Relaxed structures: Cd(0001) on Ca-ended CaTiO3(010) (orthorhombic perovskite structure)

The metal film is strained to fit the substrate, and the learned potential PET-MAD placed it. DFT then relaxed the substrate's upper half and the film's two nearest planes, with the rest of the film rigid.

The interface (32 Ca, 56 Cd, 96 O and 32 Ti atoms), relaxed in r2SCAN+rVV10:
216
Lattice="5.3505 0 0 0 21.7387 0 0 0 35.7808" pbc="T T F"
O 1.509 1.164 5.5
O 1.167 3.881 5.5
O 1.509 6.599 5.5
O 1.167 9.316 5.5
O 1.509 12.033 5.5
O 1.167 14.751 5.5
O 1.509 17.468 5.5
O 1.167 20.185 5.5
Ti 0.101 0.08 5.876
Ti 2.575 2.798 5.876
Ti 0.101 5.515 5.876
Ti 2.575 8.232 5.876
Ti 0.101 10.95 5.876
Ti 2.575 13.667 5.876
Ti 0.101 16.384 5.876
Ti 2.575 19.102 5.876
O 4.143 1.426 6.039
O 3.884 4.143 6.039
O 4.143 6.86 6.039
O 3.884 9.578 6.039
O 4.143 12.295 6.039
O 3.884 15.012 6.039
O 4.143 17.73 6.039
O 3.884 20.447 6.039
Ca 2.77 0.173 7.539
Ca 5.256 2.89 7.539
Ca 2.77 5.608 7.539
Ca 5.256 8.325 7.539
Ca 2.77 11.042 7.539
Ca 5.256 13.76 7.539
Ca 2.77 16.477 7.539
Ca 5.256 19.194 7.539
O 2.238 2.638 7.677
O 0.438 5.356 7.677
O 2.238 8.073 7.677
O 0.438 10.79 7.677
O 2.238 13.508 7.677
O 0.438 16.225 7.677
O 2.238 18.942 7.677
O 0.438 21.66 7.677
O 4.225 1.592 9.255
O 3.802 4.309 9.255
O 4.225 7.027 9.255
O 3.802 9.744 9.255
O 4.225 12.461 9.255
O 3.802 15.179 9.255
O 4.225 17.896 9.255
O 3.802 20.613 9.255
Ti 2.691 2.648 9.607
Ti 5.336 5.365 9.607
Ti 2.691 8.082 9.607
Ti 5.336 10.8 9.607
Ti 2.691 13.517 9.607
Ti 5.336 16.234 9.607
Ti 2.691 18.952 9.607
Ti 5.336 21.669 9.607
O 1.546 1.175 9.913
O 1.13 3.892 9.913
O 1.546 6.61 9.913
O 1.13 9.327 9.913
O 1.546 12.044 9.913
O 1.13 14.761 9.913
O 1.546 17.479 9.913
O 1.13 20.196 9.913
O 4.937 0.103 11.477
Ca 0.046 2.489 11.477
O 3.089 2.82 11.477
Ca 2.629 5.206 11.477
O 4.937 5.537 11.477
Ca 0.046 7.923 11.477
O 3.089 8.255 11.477
Ca 2.629 10.641 11.477
O 4.937 10.972 11.477
Ca 0.046 13.358 11.477
O 3.089 13.689 11.477
Ca 2.629 16.075 11.477
O 4.937 16.407 11.477
Ca 0.046 18.793 11.477
O 3.089 19.124 11.477
Ca 2.629 21.51 11.477
O 1.561 1.139 13.088
O 1.113 3.851 13.089
O 1.56 6.566 13.088
O 1.113 9.29 13.087
O 1.561 12.001 13.091
O 1.115 14.716 13.087
O 1.562 17.44 13.086
O 1.114 20.153 13.089
Ti 0.006 0.008 13.406
Ti 2.676 2.723 13.393
Ti 0.001 5.442 13.387
Ti 2.67 8.163 13.405
Ti 5.35 10.877 13.39
Ti 2.673 13.599 13.389
Ti 0.006 16.318 13.407
Ti 2.676 19.03 13.39
O 4.23 1.582 13.686
O 3.79 4.298 13.688
O 4.237 7.012 13.692
O 3.795 9.734 13.685
O 4.234 12.448 13.692
O 3.786 15.164 13.692
O 4.232 17.888 13.688
O 3.787 20.601 13.693
Ca 2.709 0.224 15.274
O 2.282 2.623 15.3
Ca 5.319 2.932 15.259
O 0.396 5.331 15.295
Ca 2.712 5.67 15.258
O 2.279 8.067 15.278
Ca 5.317 8.37 15.273
O 0.392 10.769 15.303
Ca 2.706 11.089 15.254
O 2.275 13.483 15.297
Ca 5.31 13.824 15.263
O 0.394 16.212 15.278
Ca 2.707 16.523 15.274
O 2.278 18.921 15.3
Ca 5.315 19.256 15.262
O 0.396 21.653 15.282
O 4.265 1.638 16.936
O 3.758 4.351 16.928
O 4.256 7.043 16.939
O 3.752 9.788 16.928
O 4.261 12.497 16.928
O 3.765 15.197 16.946
O 4.271 17.941 16.922
O 3.761 20.639 16.937
Ti 2.68 2.674 17.234
Ti 0.008 5.38 17.214
Ti 5.341 10.821 17.225
Ti 2.665 13.534 17.22
Ti 2.675 18.97 17.222
Ti 2.684 8.108 17.264
Ti 5.34 16.265 17.266
Ti 5.343 21.687 17.271
O 1.601 1.121 17.504
O 1.083 3.831 17.481
O 1.569 6.556 17.461
O 1.067 9.269 17.507
O 1.579 11.982 17.492
O 1.099 14.705 17.474
O 1.607 17.414 17.49
O 1.097 20.133 17.485
Ca 5.306 2.448 18.946
Ca 2.737 5.235 18.912
Ca 5.292 13.361 18.916
Ca 5.304 18.768 18.944
Ca 5.294 7.877 18.981
Ca 2.7 10.585 18.951
Ca 2.729 16.04 18.979
Ca 2.731 21.474 18.971
O 4.992 0.116 19.077
O 3.027 2.89 19.128
O 5.027 5.531 19.134
O 3.036 8.258 19.072
O 4.983 11.018 19.13
O 3.007 13.68 19.129
O 4.996 16.44 19.075
O 3.021 19.131 19.142
Cd 5.237 5.087 21.448
Cd 2.796 13.207 21.435
Cd 2.809 3.052 21.483
Cd 5.091 11.014 21.458
Cd 2.817 18.965 21.494
Cd 0.164 17.439 22.145
Cd 0.158 20.524 22.084
Cd 0.146 14.37 22.216
Cd 2.836 0.201 22.32
Cd 0.155 1.875 22.264
Cd 2.569 6.034 22.308
Cd 0.354 8.1 22.339
Cd 2.408 10.355 22.388
Cd 2.843 16.039 22.354
Cd 3.585 8.112 24.411
Cd 1.103 12.709 24.615
Cd 1.11 3.479 24.665
Cd 1.079 0.326 24.818
Cd 3.738 1.933 24.773
Cd 3.777 4.963 24.822
Cd 3.779 11.239 24.843
Cd 3.736 14.263 24.757
Cd 1.076 15.864 24.827
Cd 3.791 17.465 24.812
Cd 1.133 18.973 24.752
Cd 3.789 20.495 24.791
Cd 1.004 6.524 24.861
Cd 0.973 9.643 24.895
Cd 2.879 0.328 27.393
Cd 0.204 1.881 27.393
Cd 2.879 3.434 27.393
Cd 0.204 4.987 27.393
Cd 2.879 6.54 27.393
Cd 0.204 8.092 27.393
Cd 2.879 9.645 27.393
Cd 0.204 11.198 27.393
Cd 2.879 12.751 27.393
Cd 0.204 14.303 27.393
Cd 2.879 15.856 27.393
Cd 0.204 17.409 27.393
Cd 2.879 18.962 27.393
Cd 0.204 20.514 27.393
Cd 1.095 0.328 30.178
Cd 3.771 1.881 30.178
Cd 1.095 3.434 30.178
Cd 3.771 4.987 30.178
Cd 1.095 6.54 30.178
Cd 3.771 8.092 30.178
Cd 1.095 9.645 30.178
Cd 3.771 11.198 30.178
Cd 1.095 12.751 30.178
Cd 3.771 14.303 30.178
Cd 1.095 15.856 30.178
Cd 3.771 17.409 30.178
Cd 1.095 18.962 30.178
Cd 3.771 20.514 30.178

The strained film alone (56 Cd atoms), relaxed in r2SCAN+rVV10:
56
Lattice="5.3505 0 0 0 21.7387 0 0 0 35.7808" pbc="T T F"
Cd 2.861 3.43 22.1
Cd 0.224 4.993 22.113
Cd 0.25 8.104 22.131
Cd 0.266 11.165 22.112
Cd 2.889 12.732 22.124
Cd 0.183 14.312 22.145
Cd 0.171 17.415 22.134
Cd 2.86 18.963 22.103
Cd 0.204 20.528 22.125
Cd 2.879 0.339 22.157
Cd 0.176 1.902 22.159
Cd 2.897 6.531 22.152
Cd 2.951 9.621 22.151
Cd 2.847 15.847 22.152
Cd 1.069 0.329 24.776
Cd 3.746 1.888 24.793
Cd 1.082 3.445 24.784
Cd 3.769 4.996 24.767
Cd 1.104 6.548 24.775
Cd 3.794 8.084 24.805
Cd 1.124 9.65 24.764
Cd 3.77 11.186 24.77
Cd 1.082 12.746 24.771
Cd 3.746 14.296 24.784
Cd 1.062 15.849 24.784
Cd 3.734 17.401 24.779
Cd 1.06 18.957 24.783
Cd 3.742 20.506 24.776
Cd 2.879 0.328 27.393
Cd 0.204 1.881 27.393
Cd 2.879 3.434 27.393
Cd 0.204 4.987 27.393
Cd 2.879 6.54 27.393
Cd 0.204 8.092 27.393
Cd 2.879 9.645 27.393
Cd 0.204 11.198 27.393
Cd 2.879 12.751 27.393
Cd 0.204 14.303 27.393
Cd 2.879 15.856 27.393
Cd 0.204 17.409 27.393
Cd 2.879 18.962 27.393
Cd 0.204 20.514 27.393
Cd 1.095 0.328 30.178
Cd 3.771 1.881 30.178
Cd 1.095 3.434 30.178
Cd 3.771 4.987 30.178
Cd 1.095 6.54 30.178
Cd 3.771 8.092 30.178
Cd 1.095 9.645 30.178
Cd 3.771 11.198 30.178
Cd 1.095 12.751 30.178
Cd 3.771 14.303 30.178
Cd 1.095 15.856 30.178
Cd 3.771 17.409 30.178
Cd 1.095 18.962 30.178
Cd 3.771 20.514 30.178

The substrate's slab alone (32 Ca, 96 O and 32 Ti atoms), relaxed in r2SCAN+rVV10:
160
Lattice="5.3505 0 0 0 21.7387 0 0 0 35.7808" pbc="T T F"
O 1.509 1.164 5.5
O 1.167 3.881 5.5
O 1.509 6.599 5.5
O 1.167 9.316 5.5
O 1.509 12.033 5.5
O 1.167 14.751 5.5
O 1.509 17.468 5.5
O 1.167 20.185 5.5
Ti 0.101 0.08 5.876
Ti 2.575 2.798 5.876
Ti 0.101 5.515 5.876
Ti 2.575 8.232 5.876
Ti 0.101 10.95 5.876
Ti 2.575 13.667 5.876
Ti 0.101 16.384 5.876
Ti 2.575 19.102 5.876
O 4.143 1.426 6.039
O 3.884 4.143 6.039
O 4.143 6.86 6.039
O 3.884 9.578 6.039
O 4.143 12.295 6.039
O 3.884 15.012 6.039
O 4.143 17.73 6.039
O 3.884 20.447 6.039
Ca 2.77 0.173 7.539
Ca 5.256 2.89 7.539
Ca 2.77 5.608 7.539
Ca 5.256 8.325 7.539
Ca 2.77 11.042 7.539
Ca 5.256 13.76 7.539
Ca 2.77 16.477 7.539
Ca 5.256 19.194 7.539
O 2.238 2.638 7.677
O 0.438 5.356 7.677
O 2.238 8.073 7.677
O 0.438 10.79 7.677
O 2.238 13.508 7.677
O 0.438 16.225 7.677
O 2.238 18.942 7.677
O 0.438 21.66 7.677
O 4.225 1.592 9.255
O 3.802 4.309 9.255
O 4.225 7.027 9.255
O 3.802 9.744 9.255
O 4.225 12.461 9.255
O 3.802 15.179 9.255
O 4.225 17.896 9.255
O 3.802 20.613 9.255
Ti 2.691 2.648 9.607
Ti 5.336 5.365 9.607
Ti 2.691 8.082 9.607
Ti 5.336 10.8 9.607
Ti 2.691 13.517 9.607
Ti 5.336 16.234 9.607
Ti 2.691 18.952 9.607
Ti 5.336 21.669 9.607
O 1.546 1.175 9.913
O 1.13 3.892 9.913
O 1.546 6.61 9.913
O 1.13 9.327 9.913
O 1.546 12.044 9.913
O 1.13 14.761 9.913
O 1.546 17.479 9.913
O 1.13 20.196 9.913
O 4.937 0.103 11.477
Ca 0.046 2.489 11.477
O 3.089 2.82 11.477
Ca 2.629 5.206 11.477
O 4.937 5.537 11.477
Ca 0.046 7.923 11.477
O 3.089 8.255 11.477
Ca 2.629 10.641 11.477
O 4.937 10.972 11.477
Ca 0.046 13.358 11.477
O 3.089 13.689 11.477
Ca 2.629 16.075 11.477
O 4.937 16.407 11.477
Ca 0.046 18.793 11.477
O 3.089 19.124 11.477
Ca 2.629 21.51 11.477
O 1.562 1.131 13.087
O 1.114 3.849 13.087
O 1.562 6.566 13.087
O 1.114 9.284 13.087
O 1.562 12.001 13.087
O 1.114 14.718 13.087
O 1.562 17.435 13.087
O 1.114 20.153 13.087
Ti 0.003 0.014 13.396
Ti 2.671 2.731 13.396
Ti 0.003 5.448 13.396
Ti 2.671 8.166 13.396
Ti 0.003 10.883 13.396
Ti 2.671 13.6 13.396
Ti 0.003 16.318 13.396
Ti 2.671 19.035 13.396
O 4.234 1.577 13.685
O 3.792 4.294 13.685
O 4.234 7.011 13.685
O 3.792 9.729 13.685
O 4.234 12.446 13.685
O 3.792 15.164 13.685
O 4.234 17.881 13.685
O 3.792 20.598 13.685
Ca 2.707 0.226 15.251
O 2.281 2.619 15.287
Ca 5.317 2.944 15.251
O 0.394 5.336 15.287
Ca 2.707 5.661 15.251
O 2.281 8.054 15.287
Ca 5.317 8.378 15.251
O 0.394 10.771 15.287
Ca 2.707 11.096 15.251
O 2.281 13.489 15.287
Ca 5.317 13.813 15.251
O 0.394 16.206 15.287
Ca 2.707 16.53 15.251
O 2.281 18.923 15.287
Ca 5.317 19.248 15.251
O 0.394 21.64 15.287
O 4.269 1.632 16.929
O 3.756 4.349 16.929
O 4.269 7.067 16.929
O 3.756 9.784 16.929
O 4.269 12.501 16.929
O 3.756 15.219 16.929
O 4.269 17.936 16.929
O 3.756 20.653 16.929
Ti 2.674 2.661 17.246
Ti 0 5.378 17.246
Ti 2.674 8.095 17.246
Ti 0 10.813 17.246
Ti 2.674 13.53 17.246
Ti 0 16.247 17.246
Ti 2.674 18.965 17.246
Ti 0 21.682 17.246
O 1.595 1.105 17.478
O 1.079 3.822 17.478
O 1.595 6.539 17.478
O 1.079 9.256 17.478
O 1.595 11.974 17.478
O 1.079 14.691 17.478
O 1.595 17.409 17.478
O 1.079 20.126 17.478
Ca 5.265 2.446 18.9
Ca 2.759 5.164 18.9
Ca 5.265 7.881 18.9
Ca 2.759 10.598 18.9
Ca 5.265 13.315 18.9
Ca 2.759 16.033 18.9
Ca 5.265 18.75 18.9
Ca 2.759 21.468 18.9
O 5.005 0.131 19.1
O 3.02 2.848 19.1
O 5.005 5.566 19.1
O 3.02 8.283 19.1
O 5.005 11 19.1
O 3.02 13.718 19.1
O 5.005 16.435 19.1
O 3.02 19.152 19.1

The strained film alone (56 Cd atoms), relaxed in r2SCAN+rVV10:
56
Lattice="5.3505 0 0 0 21.7387 0 0 0 35.7808" pbc="T T F"
Cd 3.792 0.359 21.599
Cd 1.117 1.912 21.599
Cd 3.792 3.465 21.599
Cd 1.117 5.017 21.599
Cd 3.792 6.57 21.599
Cd 1.117 8.123 21.599
Cd 3.792 9.676 21.599
Cd 1.117 11.228 21.599
Cd 3.792 12.781 21.599
Cd 1.117 14.334 21.599
Cd 3.792 15.887 21.599
Cd 1.117 17.439 21.599
Cd 3.792 18.992 21.599
Cd 1.117 20.545 21.599
Cd 1.991 0.359 24.231
Cd 4.666 1.912 24.231
Cd 1.991 3.464 24.231
Cd 4.666 5.017 24.231
Cd 1.991 6.57 24.231
Cd 4.666 8.123 24.231
Cd 1.991 9.675 24.231
Cd 4.666 11.228 24.231
Cd 1.991 12.781 24.231
Cd 4.666 14.334 24.231
Cd 1.991 15.887 24.231
Cd 4.666 17.439 24.231
Cd 1.991 18.992 24.231
Cd 4.666 20.545 24.231
Cd 3.786 0.359 26.828
Cd 1.111 1.912 26.828
Cd 3.786 3.465 26.828
Cd 1.111 5.018 26.828
Cd 3.786 6.57 26.828
Cd 1.111 8.123 26.828
Cd 3.786 9.676 26.828
Cd 1.111 11.229 26.828
Cd 3.786 12.781 26.828
Cd 1.111 14.334 26.828
Cd 3.786 15.887 26.828
Cd 1.111 17.44 26.828
Cd 3.786 18.992 26.828
Cd 1.111 20.545 26.828
Cd 2.003 0.359 29.614
Cd 4.678 1.912 29.614
Cd 2.003 3.465 29.614
Cd 4.678 5.018 29.614
Cd 2.003 6.57 29.614
Cd 4.678 8.123 29.614
Cd 2.003 9.676 29.614
Cd 4.678 11.229 29.614
Cd 2.003 12.781 29.614
Cd 4.678 14.334 29.614
Cd 2.003 15.887 29.614
Cd 4.678 17.44 29.614
Cd 2.003 18.992 29.614
Cd 4.678 20.545 29.614
